Relaxed crystal structures

PbCdV2O8 (C2/m), relaxed in r2SCAN+U:
{"group": "C2/m", "cell": {"a": 8.654, "b": 5.81, "c": 6.867, "beta": 89.1}, "sites": [["Pb", "2a", 0, 0, 0], ["Cd", "2c", 0, 0, 0.5], ["V", "4i", 0.36, 0, 0.2403], ["O", "4i", 0.246, 0, 0.0424], ["O", "4i", 0.2561, 0, 0.4408], ["O", "8j", 0.4746, 0.2531, 0.2352]]}

NaBiV2O8 (C2/m), relaxed in r2SCAN+U:
{"group": "C2/m", "cell": {"a": 8.699, "b": 5.791, "c": 7.01, "beta": 88.93}, "sites": [["Bi", "2a", 0, 0, 0], ["Na", "2c", 0, 0, 0.5], ["V", "4i", 0.3608, 0, 0.2293], ["O", "4i", 0.2385, 0, 0.0392], ["O", "4i", 0.2688, 0, 0.4293], ["O", "8j", 0.4749, 0.2548, 0.2172]]}

PbCuV2O8 (C2/m), relaxed in r2SCAN+U:
{"group": "C2/m", "cell": {"a": 8.688, "b": 5.693, "c": 6.313, "beta": 91.77}, "sites": [["Pb", "2a", 0, 0, 0], ["Cu", "2c", 0, 0, 0.5], ["V", "4i", 0.3624, 0, 0.2682], ["O", "4i", 0.2473, 0, 0.0456], ["O", "4i", 0.259, 0, 0.4741], ["O", "8j", 0.478, 0.2627, 0.2694]]}

PbNiV2O8 (C2/m), relaxed in r2SCAN+U:
{"group": "C2/m", "cell": {"a": 8.45, "b": 5.724, "c": 6.429, "beta": 88.92}, "sites": [["Pb", "2a", 0, 0, 0], ["Ni", "2c", 0, 0, 0.5], ["V", "4i", 0.359, 0, 0.2576], ["O", "4i", 0.255, 0, 0.0358], ["O", "4i", 0.237, 0, 0.4564], ["O", "8j", 0.4767, 0.2588, 0.2605]]}
